Relaxed structures from a DFT study of the etch step (*Si)2(*SiH)SiH + HF(g) → (*Si)2SiHF + *SiH2 (HF breaking the Si-Si dimer bond) on Si(100)-(2×1), with one H on each dimer atom

They can include metastable forms and reference structures, such as a clean host or a free molecule. Learned potentials proposed many of the starting structures, and made any amorphous part.

A slab (FH25Si56), relaxed in r2SCAN+rVV10 with the first 32 atoms held:
82
Lattice="10.8715 0 0 0 10.8715 0 0 0 25" pbc="T T F"
H 0.806 0.806 6.005
H 6.239 0.804 6
H 1.912 1.912 6.005
H 7.35 1.914 6
H 3.524 3.524 6.005
H 8.957 3.522 6
H 4.63 4.63 6.005
H 10.068 4.632 6
H 0.804 6.239 6
H 6.242 6.242 6.005
H 7.348 7.348 6.005
H 1.914 7.35 6
H 3.522 8.957 6
H 8.959 8.959 6.005
H 4.632 10.068 6
H 10.066 10.066 6.005
Si 0 0 6.928
Si 5.436 0 6.928
Si 2.718 2.718 6.928
Si 8.154 2.718 6.928
Si 0 5.436 6.928
Si 5.436 5.436 6.928
Si 2.718 8.154 6.928
Si 8.154 8.154 6.928
Si 4.077 1.359 8.287
Si 9.513 1.359 8.287
Si 1.359 4.077 8.287
Si 6.795 4.077 8.287
Si 4.077 6.795 8.287
Si 9.513 6.795 8.287
Si 1.359 9.513 8.287
Si 6.795 9.513 8.287
Si 8.13 0.024 9.643
Si 5.459 2.695 9.644
Si 10.848 2.741 9.643
Si 8.176 5.413 9.643
Si 2.696 5.459 9.644
Si 0.024 8.13 9.644
Si 5.412 8.176 9.643
Si 2.742 10.847 9.643
Si 1.358 1.357 10.914
Si 4.079 4.079 10.92
Si 6.794 6.795 10.917
Si 9.512 9.513 10.916
Si 6.794 1.359 11.085
Si 9.511 4.077 11.082
Si 1.361 6.795 11.085
Si 4.076 9.511 11.084
Si 0 0 12.232
Si 2.716 2.717 12.228
Si 5.436 5.44 12.238
Si 8.153 8.155 12.23
Si 8.153 2.718 12.487
Si 10.869 5.437 12.48
Si 2.72 8.153 12.489
Si 5.44 10.866 12.484
Si 9.588 1.28 13.725
Si 3.992 1.422 13.718
Si 1.431 3.998 13.717
Si 6.727 4.163 13.73
Si 4.159 6.723 13.737
Si 9.433 6.871 13.719
Si 6.87 9.428 13.728
Si 1.28 9.588 13.725
Si 2.204 0.506 14.947
Si 0.505 2.212 14.942
Si 4.912 3.231 14.908
Si 3.21 4.935 14.94
Si 10.362 8.657 14.942
Si 8.66 10.361 14.943
Si 7.656 5.948 14.959
Si 5.948 7.646 14.966
H 2.588 0.131 16.339
H 0.129 2.594 16.336
H 5.282 2.85 16.319
H 2.829 5.285 16.338
H 8.071 5.564 16.337
H 10.74 8.279 16.335
H 8.283 10.741 16.337
H 5.57 8.043 16.352
H 5.417 4.357 17.282
F 5.523 5.248 17.526

A slab (FH25Si56), relaxed in r2SCAN+rVV10 with the first 32 atoms held:
82
Lattice="10.8715 0 0 0 10.8715 0 0 0 25" pbc="T T F"
H 0.806 0.806 6.005
H 6.239 0.804 6
H 1.912 1.912 6.005
H 7.35 1.914 6
H 3.524 3.524 6.005
H 8.957 3.522 6
H 4.63 4.63 6.005
H 10.068 4.632 6
H 0.804 6.239 6
H 6.242 6.242 6.005
H 7.348 7.348 6.005
H 1.914 7.35 6
H 3.522 8.957 6
H 8.959 8.959 6.005
H 4.632 10.068 6
H 10.066 10.066 6.005
Si 0 0 6.928
Si 5.436 0 6.928
Si 2.718 2.718 6.928
Si 8.154 2.718 6.928
Si 0 5.436 6.928
Si 5.436 5.436 6.928
Si 2.718 8.154 6.928
Si 8.154 8.154 6.928
Si 4.077 1.359 8.287
Si 9.513 1.359 8.287
Si 1.359 4.077 8.287
Si 6.795 4.077 8.287
Si 4.077 6.795 8.287
Si 9.513 6.795 8.287
Si 1.359 9.513 8.287
Si 6.795 9.513 8.287
Si 8.13 0.023 9.644
Si 5.458 2.695 9.644
Si 10.85 2.741 9.643
Si 8.178 5.412 9.643
Si 2.695 5.459 9.644
Si 0.023 8.13 9.643
Si 5.412 8.178 9.643
Si 2.741 10.849 9.643
Si 1.359 1.358 10.917
Si 4.074 4.075 10.92
Si 6.796 6.797 10.914
Si 9.513 9.512 10.916
Si 6.793 1.359 11.085
Si 9.514 4.077 11.083
Si 1.359 6.794 11.085
Si 4.077 9.514 11.084
Si 2.718 2.713 12.238
Si 5.438 5.437 12.228
Si 8.154 8.154 12.232
Si 0.001 10.87 12.231
Si 5.433 0.001 12.49
Si 8.156 2.717 12.481
Si 0 5.436 12.486
Si 2.714 8.159 12.484
Si 9.593 1.283 13.72
Si 3.995 1.431 13.737
Si 1.427 3.991 13.729
Si 6.723 4.156 13.718
Si 4.162 6.732 13.718
Si 9.437 6.874 13.725
Si 6.874 9.437 13.725
Si 1.284 9.597 13.729
Si 4.943 3.219 14.94
Si 3.241 4.923 14.906
Si 7.65 5.942 14.943
Si 5.95 7.648 14.947
Si 10.365 8.664 14.942
Si 8.663 10.368 14.943
Si 2.206 0.508 14.966
Si 0.499 2.206 14.959
H 0.084 2.59 16.337
H 5.324 2.868 16.338
H 2.87 5.306 16.317
H 8.026 5.56 16.336
H 5.565 8.024 16.34
H 10.742 8.283 16.336
H 8.284 10.748 16.336
H 2.584 0.11 16.352
H 2.731 3.813 17.268
F 2.625 2.928 17.536

A slab (FH25Si56), relaxed in r2SCAN+rVV10 with the first 32 atoms held:
82
Lattice="10.8715 0 0 0 10.8715 0 0 0 25" pbc="T T F"
H 0.806 0.806 6.005
H 6.239 0.804 6
H 1.912 1.912 6.005
H 7.35 1.914 6
H 3.524 3.524 6.005
H 8.957 3.522 6
H 4.63 4.63 6.005
H 10.068 4.632 6
H 0.804 6.239 6
H 6.242 6.242 6.005
H 7.348 7.348 6.005
H 1.914 7.35 6
H 3.522 8.957 6
H 8.959 8.959 6.005
H 4.632 10.068 6
H 10.066 10.066 6.005
Si 0 0 6.928
Si 5.436 0 6.928
Si 2.718 2.718 6.928
Si 8.154 2.718 6.928
Si 0 5.436 6.928
Si 5.436 5.436 6.928
Si 2.718 8.154 6.928
Si 8.154 8.154 6.928
Si 4.077 1.359 8.287
Si 9.513 1.359 8.287
Si 1.359 4.077 8.287
Si 6.795 4.077 8.287
Si 4.077 6.795 8.287
Si 9.513 6.795 8.287
Si 1.359 9.513 8.287
Si 6.795 9.513 8.287
Si 8.13 0.024 9.644
Si 5.459 2.696 9.644
Si 10.847 2.742 9.642
Si 8.176 5.412 9.643
Si 2.695 5.459 9.644
Si 0.024 8.13 9.643
Si 5.413 8.176 9.643
Si 2.741 10.848 9.643
Si 1.357 1.358 10.914
Si 4.079 4.079 10.92
Si 6.795 6.794 10.917
Si 9.513 9.512 10.916
Si 6.795 1.361 11.085
Si 9.511 4.077 11.084
Si 1.36 6.794 11.085
Si 4.077 9.511 11.082
Si 0 0 12.232
Si 2.717 2.716 12.228
Si 5.44 5.436 12.239
Si 8.155 8.153 12.23
Si 8.153 2.72 12.489
Si 10.866 5.44 12.484
Si 2.718 8.154 12.487
Si 5.437 10.869 12.48
Si 9.588 1.28 13.725
Si 3.998 1.43 13.717
Si 1.423 3.992 13.717
Si 6.724 4.159 13.737
Si 4.163 6.727 13.73
Si 9.428 6.87 13.728
Si 6.871 9.433 13.719
Si 1.28 9.588 13.725
Si 2.212 0.504 14.942
Si 0.506 2.204 14.946
Si 4.934 3.21 14.939
Si 3.23 4.912 14.907
Si 10.361 8.66 14.942
Si 8.657 10.362 14.942
Si 7.646 5.948 14.966
Si 5.948 7.656 14.959
H 2.594 0.128 16.336
H 0.132 2.589 16.339
H 5.284 2.83 16.337
H 2.849 5.282 16.318
H 5.564 8.072 16.337
H 10.741 8.284 16.337
H 8.278 10.741 16.335
H 8.044 5.571 16.351
H 4.376 5.396 17.276
F 5.263 5.52 17.525

A slab (FH25Si56), relaxed in r2SCAN+rVV10 with the first 32 atoms held:
82
Lattice="10.8715 0 0 0 10.8715 0 0 0 25" pbc="T T F"
H 0.806 0.806 6.006
H 6.239 0.804 6
H 1.912 1.912 6.006
H 7.35 1.914 6
H 3.524 3.524 6.006
H 8.957 3.522 6
H 4.63 4.63 6.006
H 10.068 4.632 6
H 0.804 6.239 6
H 6.242 6.242 6.006
H 7.348 7.348 6.006
H 1.914 7.35 6
H 3.522 8.957 6
H 8.959 8.959 6.006
H 4.632 10.068 6
H 10.066 10.066 6.006
Si 0 0 6.928
Si 5.436 0 6.928
Si 2.718 2.718 6.928
Si 8.154 2.718 6.928
Si 0 5.436 6.928
Si 5.436 5.436 6.928
Si 2.718 8.154 6.928
Si 8.154 8.154 6.928
Si 4.077 1.359 8.287
Si 9.513 1.359 8.287
Si 1.359 4.077 8.287
Si 6.795 4.077 8.287
Si 4.077 6.795 8.287
Si 9.513 6.795 8.287
Si 1.359 9.513 8.287
Si 6.795 9.513 8.287
Si 8.132 0.022 9.643
Si 5.462 2.692 9.645
Si 10.868 2.735 9.645
Si 8.158 5.421 9.644
Si 2.693 5.462 9.645
Si 0.022 8.131 9.642
Si 5.421 8.158 9.645
Si 2.733 10.867 9.645
Si 4.077 4.077 10.918
Si 9.512 9.513 10.918
Si 1.384 1.384 10.965
Si 9.513 4.076 11.041
Si 6.769 6.768 10.963
Si 4.078 9.513 11.042
Si 6.798 1.356 11.087
Si 1.356 6.799 11.084
Si 0.003 0.005 12.237
Si 8.149 8.149 12.236
Si 2.762 2.758 12.302
Si 5.398 5.391 12.302
Si 8.183 2.728 12.456
Si 10.841 5.431 12.455
Si 2.723 8.184 12.455
Si 5.426 10.843 12.455
Si 9.591 1.285 13.723
Si 4.033 1.395 13.737
Si 1.391 4.022 13.734
Si 6.758 4.12 13.738
Si 4.132 6.762 13.733
Si 9.433 6.869 13.725
Si 6.867 9.432 13.724
Si 1.283 9.592 13.725
Si 10.359 8.667 14.937
Si 8.657 10.366 14.936
Si 2.213 0.504 14.953
Si 0.502 2.207 14.959
Si 2.56 5.594 15.033
Si 7.65 5.939 14.953
Si 5.946 7.648 14.96
Si 5.53 2.622 15.069
H 1.555 6.593 15.5
H 6.511 1.644 15.625
H 4.867 3.288 16.216
H 10.72 8.309 16.339
H 8.291 10.732 16.335
H 2.575 0.123 16.35
H 0.119 2.573 16.354
F 3.189 4.965 16.373
H 8.03 5.575 16.35
H 5.578 8.03 16.355
